Relaxed structures from a DFT study of the reaction O-H* + SnMe(NMe2)3 → O-SnMe(NMe2)2* + HNMe2 (first ligand exchange) on hydroxylated wurtzite ZnO(0001), with 5.6 bridging OH per nm²

They can include metastable forms and reference structures, such as a clean host or a free molecule. Learned potentials proposed many of the starting structures, and made any amorphous part.

A slab (C7H33N3O54SnZn48), relaxed in r2SCAN+rVV10 with the first 54 atoms held:
146
Lattice="11.174 0 0 -5.587 9.677 0 0 0 30" pbc="T T F"
H 0.863 1.576 6
H 6.45 1.576 6
H 0.863 4.802 6
H 6.45 4.801 6
H 0.863 8.027 6
H 6.45 8.027 6
O 0.86 1.577 6.964
O 6.447 1.577 6.964
O 3.672 3.197 6.997
O 9.259 3.197 6.997
O 0.86 4.803 6.964
O 6.447 4.803 6.964
O -1.915 6.423 6.997
O 3.672 6.423 6.997
O 0.86 8.028 6.964
O 6.447 8.029 6.964
O -1.915 9.648 6.997
O 3.672 9.649 6.997
Zn 4.475 1.585 7.592
Zn 10.062 1.585 7.592
Zn 1.898 3.19 7.625
Zn 7.486 3.19 7.625
Zn -1.112 4.81 7.592
Zn 4.475 4.81 7.592
Zn -3.689 6.416 7.625
Zn 1.899 6.416 7.625
Zn -1.112 8.036 7.592
Zn 4.475 8.036 7.592
Zn -3.689 9.642 7.625
Zn 1.898 9.642 7.625
O 4.606 1.587 9.586
O 10.193 1.587 9.586
O 1.751 3.179 9.559
O 7.339 3.179 9.559
O -0.981 4.812 9.586
O 4.606 4.812 9.586
O 1.752 6.405 9.559
O 7.339 6.405 9.559
O -0.981 8.038 9.586
O 4.606 8.038 9.586
O -3.836 9.63 9.559
O 1.751 9.63 9.559
Zn 3.638 3.2 10.166
Zn 9.225 3.2 10.166
Zn -1.949 6.425 10.166
Zn 3.638 6.425 10.166
Zn -1.949 9.651 10.166
Zn 3.638 9.651 10.166
Zn 0.864 1.565 10.272
Zn 6.451 1.565 10.272
Zn 0.864 4.791 10.272
Zn 6.451 4.79 10.272
Zn 0.864 8.016 10.272
Zn 6.451 8.016 10.272
O 3.593 3.178 12.133
O 9.192 3.214 12.124
O 3.577 6.417 12.138
O -1.995 6.46 12.127
O -1.965 9.615 12.128
O 3.578 9.669 12.147
O 0.87 1.555 12.235
O 6.488 1.588 12.237
O 0.898 4.78 12.234
O 6.454 4.798 12.217
O 0.912 8.028 12.238
O 6.42 8.012 12.209
Zn 4.569 1.565 12.679
Zn 10.128 1.6 12.719
Zn -1.029 4.84 12.667
Zn 4.547 4.806 12.695
Zn 4.521 8.041 12.714
Zn -0.985 8.025 12.77
Zn 1.791 3.158 12.923
Zn 7.391 3.217 12.927
Zn 7.358 6.417 12.906
Zn -3.789 9.592 12.862
Zn 1.775 6.405 12.965
Zn 1.774 9.646 12.981
O 4.557 1.539 14.609
O 4.495 4.784 14.627
O -1.028 4.916 14.581
O 10.118 1.669 14.67
O -0.901 8.03 14.707
O 4.437 8.065 14.651
O -3.771 9.525 14.834
O 7.433 3.286 14.924
O 7.325 6.434 14.868
O 7.353 0.046 15.011
O 1.801 3.064 14.969
O 1.765 6.326 14.978
Zn 3.733 3.145 15.322
Zn -1.958 6.48 15.323
Zn -1.892 9.598 15.321
Zn 9.285 0.039 15.367
Zn 0.759 1.418 15.383
Zn 6.328 1.699 15.433
Zn -1.838 3.323 15.374
Zn 0.727 4.696 15.429
Zn 3.691 6.404 15.35
Zn 6.263 4.841 15.55
Zn 6.232 8.002 15.548
Zn 0.797 8.01 15.7
O 10.964 0.057 16.651
O 5.327 3.111 16.673
O 5.306 6.411 16.677
O -0.492 3.804 16.836
O -0.998 9.663 17.066
O -1.328 6.522 17.154
H -1.055 5.629 17.42
H 4.421 0.818 17.521
H 2.681 6.502 17.537
H 11.004 0.021 17.612
H 5.273 3.102 17.634
H -0.227 3.232 17.563
H 5.249 6.443 17.637
H 7.226 0.269 17.723
N 1.099 7.909 17.703
H -3.54 8.031 17.734
H 3.014 8.822 17.714
H 1.08 5.799 17.893
C 1.737 6.647 18.091
C 1.998 8.992 18.112
Sn -0.964 8.068 18.669
C -3.137 8.314 18.71
H 6.034 1.393 18.916
H -3.387 9.357 18.918
H 1.988 6.628 19.156
H 2.074 9.073 19.203
H -2.297 5.427 19.315
H 4.359 1.753 19.427
H -3.586 7.678 19.476
C 5.317 1.26 19.729
H -1.033 4.42 20.041
N -0.639 6.502 20.008
C -1.549 5.396 20.112
N -0.415 9.554 20.09
H 5.685 1.849 20.582
H 3.346 0.288 21.134
H -2.087 5.39 21.077
H 0.999 5.672 21.06
C 0.307 6.533 21.087
H 0.899 7.451 21.057
C -1.264 9.462 21.265
H -1.464 8.419 21.515
H 4.807 0.254 22.134
H -0.187 6.497 22.075

A slab (C7H33N3O54SnZn48), relaxed in r2SCAN+rVV10 with the first 54 atoms held:
146
Lattice="11.174 0 0 -5.587 9.677 0 0 0 30" pbc="T T F"
H 0.863 1.576 6
H 6.45 1.576 6
H 0.863 4.802 6
H 6.45 4.801 6
H 0.863 8.027 6
H 6.45 8.027 6
O 0.86 1.577 6.964
O 6.447 1.577 6.964
O 3.672 3.197 6.997
O 9.259 3.197 6.997
O 0.86 4.803 6.964
O 6.447 4.803 6.964
O -1.915 6.423 6.997
O 3.672 6.423 6.997
O 0.86 8.028 6.964
O 6.447 8.029 6.964
O -1.915 9.648 6.997
O 3.672 9.649 6.997
Zn 4.475 1.585 7.592
Zn 10.062 1.585 7.592
Zn 1.898 3.19 7.625
Zn 7.486 3.19 7.625
Zn -1.112 4.81 7.592
Zn 4.475 4.81 7.592
Zn -3.689 6.416 7.625
Zn 1.899 6.416 7.625
Zn -1.112 8.036 7.592
Zn 4.475 8.036 7.592
Zn -3.689 9.642 7.625
Zn 1.898 9.642 7.625
O 4.606 1.587 9.586
O 10.193 1.587 9.586
O 1.751 3.179 9.559
O 7.339 3.179 9.559
O -0.981 4.812 9.586
O 4.606 4.812 9.586
O 1.752 6.405 9.559
O 7.339 6.405 9.559
O -0.981 8.038 9.586
O 4.606 8.038 9.586
O -3.836 9.63 9.559
O 1.751 9.63 9.559
Zn 3.638 3.2 10.166
Zn 9.225 3.2 10.166
Zn -1.949 6.425 10.166
Zn 3.638 6.425 10.166
Zn -1.949 9.651 10.166
Zn 3.638 9.651 10.166
Zn 0.864 1.565 10.272
Zn 6.451 1.565 10.272
Zn 0.864 4.791 10.272
Zn 6.451 4.79 10.272
Zn 0.864 8.016 10.272
Zn 6.451 8.016 10.272
O 3.591 3.18 12.131
O 9.191 3.212 12.122
O 3.572 6.413 12.142
O -1.996 6.454 12.123
O -1.969 9.616 12.124
O 3.578 9.664 12.148
O 0.869 1.562 12.234
O 6.49 1.588 12.236
O 0.903 4.785 12.235
O 6.449 4.802 12.219
O 0.916 8.027 12.232
O 6.419 8.009 12.208
Zn 4.569 1.567 12.669
Zn 10.126 1.597 12.717
Zn -1.025 4.837 12.665
Zn 4.543 4.805 12.707
Zn 4.52 8.035 12.718
Zn -0.983 8.023 12.754
Zn 1.792 3.163 12.93
Zn 7.391 3.22 12.921
Zn 7.36 6.418 12.91
Zn -3.797 9.595 12.855
Zn 1.77 6.411 12.986
Zn 1.771 9.641 12.985
O 4.563 1.54 14.596
O 4.495 4.772 14.643
O -1.023 4.899 14.576
O 10.114 1.662 14.667
O -0.902 8.028 14.68
O 4.445 8.052 14.656
O -3.787 9.53 14.825
O 7.433 3.297 14.919
O 7.342 6.437 14.875
O 7.352 0.047 15.012
O 1.805 3.069 14.975
O 1.758 6.341 15.001
Zn 3.737 3.13 15.342
Zn -1.939 6.477 15.31
Zn -1.904 9.604 15.277
Zn 9.285 0.028 15.358
Zn 0.754 1.427 15.384
Zn 6.341 1.701 15.416
Zn -1.837 3.315 15.373
Zn 0.728 4.708 15.442
Zn 3.686 6.398 15.36
Zn 6.27 4.844 15.547
Zn 6.24 7.998 15.561
Zn 0.756 8.034 15.761
O 10.97 0.052 16.653
O 5.335 3.056 16.686
O 5.322 6.393 16.676
O -0.49 3.782 16.835
O -1.006 9.535 16.997
O -1.133 6.526 17.079
H -0.948 5.626 17.397
H 4.742 0.655 17.522
H 2.941 9.1 17.544
H 10.962 0.028 17.614
H 5.29 2.999 17.646
H -0.231 3.225 17.575
H 5.273 6.423 17.636
H 2.822 6.677 17.564
N 1.155 7.973 17.767
H 1.261 5.867 17.88
H -3.516 8.795 17.907
H 7.074 0.37 17.978
C 1.866 6.743 18.114
C 2.007 9.1 18.135
H -3.513 7.064 18.314
C -3.168 8.05 18.627
Sn -0.971 8.052 18.648
H 3.087 0.976 18.996
H 2.113 6.694 19.181
H 2.316 9.057 19.187
H -2.219 5.367 19.295
H -3.587 8.286 19.607
N 4.945 0.243 19.682
C 3.722 0.999 19.886
N -0.554 6.463 19.961
H 3.957 2.054 20.102
C -1.658 5.563 20.212
H -1.283 4.596 20.581
H 3.11 0.64 20.734
H 1.103 9.484 20.781
C 5.744 0.335 20.887
H -2.376 5.931 20.969
H 1.065 7.321 20.987
H 5.98 1.387 21.11
C 0.218 6.656 21.165
H 0.625 5.695 21.518
H -0.348 9.608 21.781
H -0.359 7.082 22.006

A slab (C7H33N3O54SnZn48), relaxed in r2SCAN+rVV10 with the first 54 atoms held:
146
Lattice="11.174 0 0 -5.587 9.677 0 0 0 30" pbc="T T F"
H 0.863 1.576 6
H 6.45 1.576 6
H 0.863 4.802 6
H 6.45 4.801 6
H 0.863 8.027 6
H 6.45 8.027 6
O 0.86 1.577 6.964
O 6.447 1.577 6.964
O 3.672 3.197 6.997
O 9.259 3.197 6.997
O 0.86 4.803 6.964
O 6.447 4.803 6.964
O -1.915 6.423 6.997
O 3.672 6.423 6.997
O 0.86 8.028 6.964
O 6.447 8.029 6.964
O -1.915 9.648 6.997
O 3.672 9.649 6.997
Zn 4.475 1.585 7.592
Zn 10.062 1.585 7.592
Zn 1.898 3.19 7.625
Zn 7.486 3.19 7.625
Zn -1.112 4.81 7.592
Zn 4.475 4.81 7.592
Zn -3.689 6.416 7.625
Zn 1.899 6.416 7.625
Zn -1.112 8.036 7.592
Zn 4.475 8.036 7.592
Zn -3.689 9.642 7.625
Zn 1.898 9.642 7.625
O 4.606 1.587 9.586
O 10.193 1.587 9.586
O 1.751 3.179 9.559
O 7.339 3.179 9.559
O -0.981 4.812 9.586
O 4.606 4.812 9.586
O 1.752 6.405 9.559
O 7.339 6.405 9.559
O -0.981 8.038 9.586
O 4.606 8.038 9.586
O -3.836 9.63 9.559
O 1.751 9.63 9.559
Zn 3.638 3.2 10.166
Zn 9.225 3.2 10.166
Zn -1.949 6.425 10.166
Zn 3.638 6.425 10.166
Zn -1.949 9.651 10.166
Zn 3.638 9.651 10.166
Zn 0.864 1.565 10.272
Zn 6.451 1.565 10.272
Zn 0.864 4.791 10.272
Zn 6.451 4.79 10.272
Zn 0.864 8.016 10.272
Zn 6.451 8.016 10.272
O 3.589 3.178 12.119
O 9.189 3.212 12.146
O -1.996 6.378 12.141
O 3.578 6.401 12.116
O -2 9.613 12.141
O 3.599 9.634 12.105
O 0.902 1.568 12.223
O 6.471 1.615 12.219
O 6.469 4.801 12.228
O 6.486 8.032 12.225
O 0.863 8.062 12.237
O 0.86 4.814 12.254
Zn 10.151 1.579 12.648
Zn 4.567 8.015 12.648
Zn 4.556 1.562 12.677
Zn 4.559 4.793 12.679
Zn -1.056 7.991 12.718
Zn -1.042 4.803 12.823
Zn 7.389 0.013 12.891
Zn 1.787 3.19 12.912
Zn 1.778 6.444 12.908
Zn 7.384 3.207 12.978
Zn 7.369 6.412 12.961
Zn -3.804 9.638 12.974
O 4.521 1.515 14.598
O 10.152 1.506 14.556
O 4.489 4.757 14.601
O 4.516 7.968 14.557
O -1.071 7.901 14.665
O -1.018 4.774 14.795
O 7.431 0.078 14.883
O 1.803 3.192 14.921
O 7.335 6.42 14.938
O 1.771 6.542 14.925
O 7.412 3.212 14.978
O -3.802 9.655 15.002
Zn 3.716 3.131 15.319
Zn 3.706 6.387 15.318
Zn -1.868 9.579 15.343
Zn 3.74 9.592 15.307
Zn 9.333 3.082 15.394
Zn 0.737 8.206 15.355
Zn 0.706 1.61 15.499
Zn 0.854 4.858 15.45
Zn -1.942 6.36 15.499
Zn 6.226 8.026 15.544
Zn 6.257 1.604 15.578
Zn 6.242 4.796 15.557
O -0.266 9.543 16.637
O 5.265 3.114 16.692
O 5.238 6.305 16.701
O 5.103 9.388 16.792
O -0.501 2.617 16.896
H 2.311 8.045 17.347
H -0.768 1.838 17.402
O 0.624 4.98 17.387
H -3.75 7.409 17.371
H 5.136 3.022 17.64
H 0.165 4.131 17.558
H 7.751 5.075 17.579
H 5.051 6.2 17.638
N -1.861 6.503 17.605
H 4.825 8.896 17.571
H -0.398 9.367 17.606
H 2.618 6.307 17.652
H -1.799 4.382 17.803
H -2.427 8.547 17.773
C -2.831 7.551 17.956
C -2.443 5.221 18.059
C 2.188 7.222 18.053
Sn 0.128 6.71 18.57
H 1.571 9.56 18.694
H -3.138 7.489 19.005
H 2.692 7.497 18.983
H -2.606 5.206 19.144
N -0.283 8.73 19.296
H 1.741 4.46 19.6
C 0.902 9.542 19.553
H 6.183 0.904 19.742
N 0.005 5.47 20.198
H -2.095 8.349 20.331
H 4.03 0.35 20.364
C -1.214 8.982 20.388
H 1.478 9.217 20.436
C 1.207 4.725 20.514
H 0.948 3.79 21.031
H -1.67 6.317 21.143
H 1.902 5.274 21.176
C -0.731 5.819 21.391
H -0.758 8.818 21.376
H -0.984 4.907 21.951
H -0.179 6.477 22.085

A slab (C7H33N3O54SnZn48), relaxed in r2SCAN+rVV10 with the first 54 atoms held:
146
Lattice="11.174 0 0 -5.587 9.677 0 0 0 30" pbc="T T F"
H 0.863 1.576 6
H 6.45 1.576 6
H 0.863 4.802 6
H 6.45 4.802 6
H 0.863 8.027 6
H 6.45 8.027 6
O 0.86 1.577 6.964
O 6.447 1.577 6.964
O 3.672 3.197 6.997
O 9.259 3.197 6.997
O 0.86 4.803 6.964
O 6.447 4.803 6.964
O -1.915 6.423 6.997
O 3.672 6.423 6.997
O 0.86 8.028 6.964
O 6.447 8.029 6.964
O -1.915 9.648 6.997
O 3.672 9.648 6.997
Zn 4.475 1.585 7.592
Zn 10.062 1.585 7.592
Zn 1.898 3.19 7.626
Zn 7.486 3.19 7.626
Zn -1.112 4.81 7.592
Zn 4.475 4.81 7.592
Zn -3.688 6.416 7.626
Zn 1.898 6.416 7.626
Zn -1.112 8.036 7.592
Zn 4.475 8.036 7.592
Zn -3.688 9.642 7.626
Zn 1.898 9.642 7.626
O 4.606 1.587 9.586
O 10.193 1.587 9.586
O 1.752 3.179 9.559
O 7.339 3.179 9.559
O -0.981 4.812 9.586
O 4.606 4.812 9.586
O 1.752 6.405 9.559
O 7.339 6.405 9.559
O -0.981 8.038 9.586
O 4.606 8.038 9.586
O -3.836 9.63 9.559
O 1.752 9.63 9.559
Zn 3.638 3.2 10.166
Zn 9.225 3.2 10.166
Zn -1.949 6.425 10.166
Zn 3.638 6.425 10.166
Zn -1.949 9.651 10.166
Zn 3.638 9.651 10.166
Zn 0.864 1.565 10.272
Zn 6.451 1.565 10.272
Zn 0.864 4.791 10.272
Zn 6.451 4.79 10.272
Zn 0.864 8.016 10.272
Zn 6.451 8.016 10.272
O 3.607 3.181 12.125
O 9.175 3.194 12.123
O -2.025 6.416 12.117
O 3.567 6.415 12.14
O -2.001 9.639 12.127
O 3.604 9.654 12.125
O 0.892 1.556 12.222
O 6.476 1.598 12.225
O 0.893 4.795 12.238
O 6.46 4.797 12.227
O 0.893 8.032 12.243
O 6.459 8.034 12.229
Zn 4.565 1.564 12.699
Zn 10.156 1.594 12.694
Zn -1.038 4.813 12.667
Zn 4.552 4.805 12.7
Zn -1.042 8.019 12.671
Zn 4.55 8.028 12.694
Zn 1.801 3.159 12.916
Zn 7.342 6.416 12.946
Zn 1.8 9.673 12.91
Zn 7.382 3.206 12.967
Zn 1.77 6.41 12.969
Zn -3.799 9.63 12.976
O 4.567 1.518 14.629
O 10.152 1.619 14.619
O -1.047 4.846 14.585
O 4.494 4.798 14.629
O -1.046 7.965 14.593
O 4.478 8.029 14.622
O 7.419 0.047 14.918
O 1.848 3.121 14.908
O 7.298 6.418 14.937
O 7.42 3.228 14.964
O 1.717 6.413 15.047
O -3.765 9.612 14.974
Zn 9.33 0.009 15.312
Zn 3.742 3.142 15.316
Zn -1.972 6.391 15.309
Zn -1.838 3.231 15.357
Zn 0.708 4.691 15.444
Zn 3.676 6.41 15.354
Zn 0.733 8.139 15.397
Zn -1.848 9.583 15.352
Zn 0.705 1.568 15.6
Zn 6.304 1.617 15.563
Zn 6.24 4.803 15.596
Zn 6.228 8.032 15.581
O 5.311 3.145 16.683
O -0.241 3.286 16.661
O 5.212 6.428 16.721
O -0.269 9.449 16.703
O 5.304 9.668 16.692
O -1.014 6.419 17.046
H -0.844 7.362 17.199
H 10.771 0.03 17.645
H 5.227 3.13 17.641
H -0.242 3.689 17.565
H -0.471 9.193 17.625
H 8.268 4.236 17.656
H 5.061 6.432 17.671
H -3.104 8.085 17.703
H 1.284 6.086 17.846
H 7.22 5.63 17.992
H 2.044 4.497 18.07
C 7.924 4.922 18.435
H -2.764 9.673 18.411
C 1.45 5.284 18.57
C -2.807 8.594 18.629
N 0.187 4.748 19.037
N -1.51 8.105 19.083
H 7.429 4.349 19.218
Sn -1.509 5.957 19.161
H 2.079 5.679 19.386
H -3.62 8.449 19.363
H 0.865 2.825 19.539
C 0.395 3.697 20.019
H 4.503 0.174 20.174
C -1.142 8.764 20.328
H -0.557 3.384 20.45
H -0.161 8.423 20.663
H 1.05 4.001 20.849
H 7.311 5.79 21.066
H -1.856 8.588 21.147
N -1.771 5.708 21.215
H 0.265 5.902 21.67
C -3.068 5.945 21.8
C -0.71 5.952 22.16
H -3.186 6.967 22.205
H 7.914 5.255 22.637
H -0.784 6.942 22.645
H -0.71 5.203 22.968

A slab (C5H26N2O54SnZn48), relaxed in r2SCAN+rVV10 with the first 54 atoms held:
136
Lattice="11.174 0 0 -5.587 9.677 0 0 0 30" pbc="T T F"
H 0.863 1.576 6
H 6.45 1.576 6
H 0.863 4.802 6
H 6.45 4.801 6
H 0.863 8.027 6
H 6.45 8.027 6
O 0.86 1.577 6.964
O 6.447 1.577 6.964
O 3.672 3.197 6.997
O 9.259 3.197 6.997
O 0.86 4.803 6.964
O 6.447 4.803 6.964
O -1.915 6.423 6.997
O 3.672 6.423 6.997
O 0.86 8.028 6.964
O 6.447 8.029 6.964
O -1.915 9.648 6.997
O 3.672 9.649 6.997
Zn 4.475 1.585 7.592
Zn 10.062 1.585 7.592
Zn 1.898 3.19 7.625
Zn 7.486 3.19 7.625
Zn -1.112 4.81 7.592
Zn 4.475 4.81 7.592
Zn -3.689 6.416 7.625
Zn 1.899 6.416 7.625
Zn -1.112 8.036 7.592
Zn 4.475 8.036 7.592
Zn -3.689 9.642 7.625
Zn 1.898 9.642 7.625
O 4.606 1.587 9.586
O 10.193 1.587 9.586
O 1.751 3.179 9.559
O 7.339 3.179 9.559
O -0.981 4.812 9.586
O 4.606 4.812 9.586
O 1.752 6.405 9.559
O 7.339 6.405 9.559
O -0.981 8.038 9.586
O 4.606 8.038 9.586
O -3.836 9.63 9.559
O 1.751 9.63 9.559
Zn 3.638 3.2 10.166
Zn 9.225 3.2 10.166
Zn -1.949 6.425 10.166
Zn 3.638 6.425 10.166
Zn -1.949 9.651 10.166
Zn 3.638 9.651 10.166
Zn 0.864 1.565 10.272
Zn 6.451 1.565 10.272
Zn 0.864 4.791 10.272
Zn 6.451 4.79 10.272
Zn 0.864 8.016 10.272
Zn 6.451 8.016 10.272
O 3.597 3.187 12.109
O 9.181 3.232 12.148
O -1.992 6.45 12.141
O 3.586 6.419 12.127
O -1.993 9.615 12.127
O 3.573 9.661 12.136
O 0.876 1.54 12.219
O 6.491 1.583 12.224
O 0.858 4.777 12.249
O 6.477 4.786 12.219
O 0.903 8.03 12.241
O 6.447 8.028 12.22
Zn 4.568 1.561 12.648
Zn 10.136 1.599 12.678
Zn 4.566 4.802 12.662
Zn 4.542 8.046 12.689
Zn -1.057 4.847 12.752
Zn -1.005 8.039 12.758
Zn 1.798 3.142 12.882
Zn 1.781 6.397 12.917
Zn 7.354 6.415 12.917
Zn 7.37 3.188 12.98
Zn -3.793 9.616 12.95
Zn 1.774 9.658 12.978
O 4.531 1.561 14.548
O 10.116 1.641 14.608
O 4.525 4.793 14.581
O 4.469 8.054 14.622
O -1.071 4.945 14.723
O -0.918 8.048 14.696
O 1.831 3.078 14.881
O 1.787 6.301 14.94
O 7.31 6.425 14.886
O -3.786 9.593 14.939
O 7.365 0.014 15.007
O 7.392 3.204 14.985
Zn 9.296 0.027 15.316
Zn 3.737 3.161 15.284
Zn -1.875 3.252 15.342
Zn 0.753 4.641 15.343
Zn 3.726 6.395 15.284
Zn -1.983 6.557 15.388
Zn -1.881 9.65 15.388
Zn 0.689 1.523 15.546
Zn 0.842 7.999 15.534
Zn 6.184 1.6 15.615
Zn 6.258 4.816 15.559
Zn 6.24 8.025 15.556
O 10.875 0.003 16.684
O -0.24 3.243 16.662
O 5.246 3.258 16.671
O 5.294 6.424 16.688
O 4.897 0.39 16.898
O -1.813 7.268 17.239
H 1.818 5.669 17.506
H 3.173 7.638 17.462
H 10.749 0.049 17.636
H 5.094 3.019 17.59
H -0.305 3.301 17.619
H 5.162 6.354 17.637
N 1.062 7.644 17.592
H 0.047 5.809 17.719
H 2.439 9.24 17.656
H -2.516 6.96 17.817
C 1.011 6.238 17.994
C 2.368 8.196 17.964
H 6.86 1.694 18.103
Sn -0.536 8.85 18.402
H 2.551 8.15 19.046
C 7.082 1.452 19.147
H 1.152 6.117 19.078
H 8.158 1.189 19.208
H -2.973 8.535 19.49
N 6.218 0.41 19.626
H 6.961 2.382 19.729
C -1.986 8.37 19.922
H -1.902 7.327 20.227
H -1.851 9.022 20.782
C 6.575 0.009 20.962
H 2.037 9.342 21.042
H 0.353 8.868 21.312
H 6.468 0.838 21.681

A slab (C5H26N2O54SnZn48), relaxed in r2SCAN+rVV10 with the first 54 atoms held:
136
Lattice="11.174 0 0 -5.587 9.677 0 0 0 30" pbc="T T F"
H 0.863 1.576 6
H 6.45 1.576 6
H 0.863 4.802 6
H 6.45 4.802 6
H 0.863 8.027 6
H 6.45 8.027 6
O 0.86 1.577 6.964
O 6.447 1.577 6.964
O 3.672 3.197 6.997
O 9.259 3.197 6.997
O 0.86 4.803 6.964
O 6.447 4.803 6.964
O -1.915 6.423 6.997
O 3.672 6.423 6.997
O 0.86 8.028 6.964
O 6.447 8.029 6.964
O -1.915 9.648 6.997
O 3.672 9.648 6.997
Zn 4.475 1.585 7.592
Zn 10.062 1.585 7.592
Zn 1.898 3.19 7.626
Zn 7.486 3.19 7.626
Zn -1.112 4.81 7.592
Zn 4.475 4.81 7.592
Zn -3.688 6.416 7.626
Zn 1.898 6.416 7.626
Zn -1.112 8.036 7.592
Zn 4.475 8.036 7.592
Zn -3.688 9.642 7.626
Zn 1.898 9.642 7.626
O 4.606 1.587 9.586
O 10.193 1.587 9.586
O 1.752 3.179 9.559
O 7.339 3.179 9.559
O -0.981 4.812 9.586
O 4.606 4.812 9.586
O 1.752 6.405 9.559
O 7.339 6.405 9.559
O -0.981 8.038 9.586
O 4.606 8.038 9.586
O -3.836 9.63 9.559
O 1.752 9.63 9.559
Zn 3.638 3.2 10.166
Zn 9.225 3.2 10.166
Zn -1.949 6.425 10.166
Zn 3.638 6.425 10.166
Zn -1.949 9.651 10.166
Zn 3.638 9.651 10.166
Zn 0.864 1.565 10.272
Zn 6.451 1.565 10.272
Zn 0.864 4.791 10.272
Zn 6.451 4.79 10.272
Zn 0.864 8.016 10.272
Zn 6.451 8.016 10.272
O 3.594 3.153 12.147
O 9.183 3.197 12.108
O -1.992 6.446 12.126
O 3.574 6.4 12.135
O -1.992 9.611 12.14
O 3.587 9.643 12.126
O 0.892 1.589 12.218
O 6.445 1.6 12.248
O 0.903 4.792 12.223
O 6.463 4.835 12.219
O 0.904 8.022 12.24
O 6.448 8.025 12.22
Zn -1.019 4.823 12.649
Zn 10.154 1.584 12.661
Zn 4.549 4.785 12.678
Zn 4.543 8.016 12.689
Zn 4.529 1.538 12.753
Zn -1.004 8.023 12.758
Zn 7.384 3.234 12.884
Zn 7.382 6.438 12.95
Zn -3.819 9.638 12.919
Zn 1.782 9.657 12.916
Zn 1.784 3.188 12.981
Zn 1.774 6.394 12.976
O -1.057 4.819 14.549
O 10.113 1.588 14.579
O 4.529 4.735 14.608
O 4.471 8.001 14.623
O 4.514 1.433 14.721
O -0.916 8.01 14.696
O 7.376 0.08 14.936
O 7.416 3.302 14.884
O 7.389 6.465 14.937
O -3.862 9.632 14.887
O 1.804 3.176 14.986
O 1.779 6.364 15.003
Zn 6.338 1.737 15.345
Zn 3.711 3.125 15.347
Zn -1.851 3.219 15.287
Zn 3.709 6.351 15.315
Zn 3.728 9.662 15.282
Zn -1.878 6.408 15.389
Zn -1.982 9.498 15.393
Zn 6.277 4.859 15.544
Zn 0.846 8.058 15.531
Zn 0.671 1.564 15.559
Zn 0.598 4.781 15.615
Zn 6.243 8.032 15.556
O -0.345 3.118 16.673
O 5.339 3.125 16.665
O 5.286 6.367 16.683
O 5.297 9.631 16.686
O -0.683 5.99 16.897
O -1.805 8.779 17.242
H 7.403 0.722 17.498
H 3.184 8.432 17.453
H 10.751 0.023 17.635
H 5.272 3.058 17.621
H -0.497 3.353 17.592
H 5.145 6.305 17.632
N 1.073 8.418 17.586
H 5.634 0.57 17.717
H 2.457 6.829 17.652
H -2.501 9.09 17.828
C 6.602 0.147 17.988
C 2.382 7.873 17.957
H 1.265 4.657 18.096
Sn -0.515 7.206 18.402
H 2.567 7.923 19.038
H 6.747 0.269 19.072
C 1.516 4.919 19.128
H 2.592 5.187 19.154
H -2.929 7.583 19.533
N 0.661 5.965 19.614
H 1.416 3.999 19.73
C -1.929 7.705 19.949
H -1.804 8.738 20.274
H -1.801 7.031 20.792
C 1.047 6.378 20.938
H 2.097 6.724 20.99
H 0.419 7.198 21.298
H 0.958 5.554 21.665
